Relaxed crystal structures

MnCoB (Pnma), relaxed in r2SCAN:
{"group": "Pnma", "cell": {"a": 5.717, "b": 2.965, "c": 6.745}, "sites": [["Mn", "4c", 0.0292, 0.25, 0.6705], ["Co", "4c", 0.1498, 0.25, 0.0609], ["B", "4c", 0.7707, 0.25, 0.1383]]}

Mn2CoB (C2/m), relaxed in r2SCAN:
{"group": "C2/m", "cell": {"a": 8.751, "b": 2.869, "c": 6.754, "beta": 92.54}, "sites": [["Mn", "4i", 0.1336, 0, 0.0511], ["Mn", "4i", 0.1426, 0, 0.4333], ["Co", "4i", 0.4207, 0, 0.2724], ["B", "4i", 0.2459, 0, 0.758]]}

MnCo2B4 (Immm), relaxed in r2SCAN:
{"group": "Immm", "cell": {"a": 2.929, "b": 12.314, "c": 2.972}, "sites": [["Mn", "2c", 0.5, 0.5, 0], ["Co", "4g", 0, 0.1856, 0], ["B", "4g", 0, 0.3514, 0], ["B", "4h", 0, 0.4298, 0.5]]}

CmB2 (P6/mmm), relaxed in r2SCAN:
{"group": "P6/mmm", "cell": {"a": 3.281, "c": 4.022}, "sites": [["Cm", "1a", 0, 0, 0], ["B", "2d", "1/3", "2/3", 0.5]]}

Mn2CoB4 (Pmmm), relaxed in r2SCAN:
{"group": "Pmmm", "cell": {"a": 2.964, "b": 12.674, "c": 2.968}, "sites": [["Mn", "1c", 0, 0, 0.5], ["Mn", "1f", 0.5, 0.5, 0], ["Mn", "2p", 0.5, 0.3111, 0.5], ["Co", "2m", 0, 0.1801, 0], ["B", "2p", 0.5, 0.1432, 0.5], ["B", "2o", 0.5, 0.0683, 0], ["B", "2m", 0, 0.3537, 0], ["B", "2n", 0, 0.4316, 0.5]]}

Cm2CoB3 (P6/mmm), relaxed in r2SCAN:
{"group": "P6/mmm", "cell": {"a": 7.013, "c": 3.876}, "sites": [["Cm", "1a", 0, 0, 0], ["Cm", "3f", 0.5, 0, 0], ["Co", "2d", "1/3", "2/3", 0.5], ["B", "6m", 0.1518, 0.3036, 0.5]]}

CmCo3B2 (P6/mmm), relaxed in r2SCAN:
{"group": "P6/mmm", "cell": {"a": 5.082, "c": 2.938}, "sites": [["Cm", "1a", 0, 0, 0], ["Co", "3g", 0.5, 0, 0.5], ["B", "2c", "1/3", "2/3", 0]]}

MnCoB2 (Pmma), relaxed in r2SCAN:
{"group": "Pmma", "cell": {"a": 2.97, "b": 2.945, "c": 7.376}, "sites": [["Mn", "2f", 0.25, 0.5, 0.8557], ["Co", "2e", 0.25, 0, 0.3635], ["B", "2e", 0.25, 0, 0.0747], ["B", "2f", 0.25, 0.5, 0.5668]]}
